Relaxed surfaces of LaCuSn (P63/mmc)

Miller indices refer to the conventional cell with roughly a = 4.6 Å, c = 8.2 Å. A slab's termination, or an adsorbate's site, needn't be the most stable one. Unless it was free, the lattice is the bulk crystal's, which may come from another functional.

A (10-12) slab (6 Cu, 6 La and 6 Sn atoms), relaxed in RPBE with the first 6 atoms held:
18
Lattice="4.6439 0 0 0 11.6105 0 0 0 22.4073" pbc="T T F"
Sn 0 0.814 10.72
Cu 2.322 6.619 10.72
La 2.322 3.252 11.204
La 0 9.057 11.204
Sn 0 5.69 11.687
Cu 2.322 11.495 11.687
Sn 2.322 3.806 7.948
La 0 6.116 8.294
La 2.322 0.366 8.425
Cu 0 9.813 8.444
Sn 2.322 8.54 8.66
Cu 0 2.847 8.899
Cu 0 3.657 13.508
Sn 2.322 9.574 13.747
La 2.322 6.138 13.983
Cu 0 8.301 13.963
La 0 0.388 14.113
Sn 2.322 2.697 14.46

A (10-12) slab (6 Cu, 6 La and 6 Sn atoms), relaxed in RPBE with the first 10 atoms held:
18
Lattice="4.6439 0 0 0 11.6105 0 0 0 22.4073" pbc="T T F"
Sn 2.322 3.806 6.698
La 0 6.116 7.044
La 2.322 0.366 7.175
Cu 0 9.813 7.194
Sn 2.322 8.54 7.41
Cu 0 2.847 7.649
Sn 0 0.814 9.47
Cu 2.322 6.619 9.47
La 2.322 3.252 9.954
La 0 9.057 9.954
Sn 0 5.758 10.554
Cu 2.322 0.068 10.772
Cu 0 3.567 12.248
Sn 2.322 9.424 12.539
Cu 0 8.088 12.639
La 2.322 6.005 12.816
La 0 0.237 12.94
Sn 2.322 2.513 13.148

A (10-12) slab with C added as an adsorbate (1 C, 12 Cu, 12 La and 12 Sn atoms), relaxed in RPBE with the first 20 atoms held:
37
Lattice="9.2879 0 0 0 11.6105 0 0 0 22.4073" pbc="T T F"
Sn 2.322 3.806 6.698
Sn 6.966 3.806 6.698
La 0 6.116 7.044
La 4.644 6.116 7.044
La 2.322 0.366 7.175
La 6.966 0.366 7.175
Cu 0 9.813 7.194
Cu 4.644 9.813 7.194
Sn 2.322 8.54 7.41
Sn 6.966 8.54 7.41
Cu 0 2.847 7.649
Cu 4.644 2.847 7.649
Sn 0 0.814 9.47
Sn 4.644 0.814 9.47
Cu 2.322 6.619 9.47
Cu 6.966 6.619 9.47
La 2.322 3.252 9.954
La 6.966 3.252 9.954
La 0 9.057 9.954
La 4.644 9.057 9.954
Sn 0 5.652 10.386
Sn 4.644 5.693 10.4
Cu 2.324 0.101 10.716
Cu 6.964 0.101 10.716
Cu 4.644 3.667 12.236
Sn 2.244 9.642 12.543
Sn 7.044 9.642 12.543
Cu 0 4.06 12.636
C 0 6.203 12.648
Cu 0 8.212 12.79
La 4.644 0.448 12.93
La 0 0.455 12.919
La 2.373 6.201 12.875
La 6.915 6.201 12.875
Cu 4.644 8.706 12.913
Sn 2.299 2.716 13.181
Sn 6.988 2.716 13.181

A (10-12) slab with C added as an adsorbate (1 C, 12 Cu, 12 La and 12 Sn atoms), relaxed in RPBE with the first 20 atoms held:
37
Lattice="9.2879 0 0 0 11.6105 0 0 0 22.4073" pbc="T T F"
Sn 2.322 3.806 6.698
Sn 6.966 3.806 6.698
La 0 6.116 7.044
La 4.644 6.116 7.044
La 2.322 0.366 7.175
La 6.966 0.366 7.175
Cu 0 9.813 7.194
Cu 4.644 9.813 7.194
Sn 2.322 8.54 7.41
Sn 6.966 8.54 7.41
Cu 0 2.847 7.649
Cu 4.644 2.847 7.649
Sn 0 0.814 9.47
Sn 4.644 0.814 9.47
Cu 2.322 6.619 9.47
Cu 6.966 6.619 9.47
La 2.322 3.252 9.954
La 6.966 3.252 9.954
La 0 9.057 9.954
La 4.644 9.057 9.954
Sn 0 5.656 10.418
Sn 4.644 5.728 10.457
Cu 2.328 0.114 10.718
Cu 6.96 0.114 10.718
Cu 4.644 3.665 12.226
Cu 0 3.726 12.342
C 0 6.537 12.506
Sn 2.299 9.682 12.561
Sn 6.988 9.682 12.561
Cu 0 8.478 12.839
Cu 4.644 8.553 12.822
La 0 0.429 12.928
La 2.286 6.206 12.884
La 7.002 6.206 12.884
La 4.644 0.428 12.957
Sn 2.326 2.676 13.177
Sn 6.962 2.676 13.177

A (10-12) slab (12 Cu, 12 La and 12 Sn atoms), relaxed in RPBE with the first 20 atoms held:
36
Lattice="9.2879 0 0 0 11.6105 0 0 0 22.4073" pbc="T T F"
Sn 2.322 3.806 6.698
Sn 6.966 3.806 6.698
La 0 6.116 7.044
La 4.644 6.116 7.044
La 2.322 0.366 7.175
La 6.966 0.366 7.175
Cu 0 9.813 7.194
Cu 4.644 9.813 7.194
Sn 2.322 8.54 7.41
Sn 6.966 8.54 7.41
Cu 0 2.847 7.649
Cu 4.644 2.847 7.649
Sn 0 0.814 9.47
Sn 4.644 0.814 9.47
Cu 2.322 6.619 9.47
Cu 6.966 6.619 9.47
La 2.322 3.252 9.954
La 6.966 3.252 9.954
La 0 9.057 9.954
La 4.644 9.057 9.954
Sn 0 5.754 10.555
Sn 4.644 5.756 10.554
Cu 2.322 0.073 10.788
Cu 6.966 0.073 10.788
Cu 0 3.554 12.242
Cu 4.644 3.555 12.24
Sn 2.321 9.411 12.53
Sn 6.967 9.411 12.53
Cu 0 8.066 12.622
Cu 4.644 8.072 12.626
La 2.324 5.992 12.817
La 6.964 5.992 12.817
La 0 0.221 12.942
La 4.644 0.217 12.942
Sn 2.323 2.498 13.144
Sn 6.965 2.498 13.144
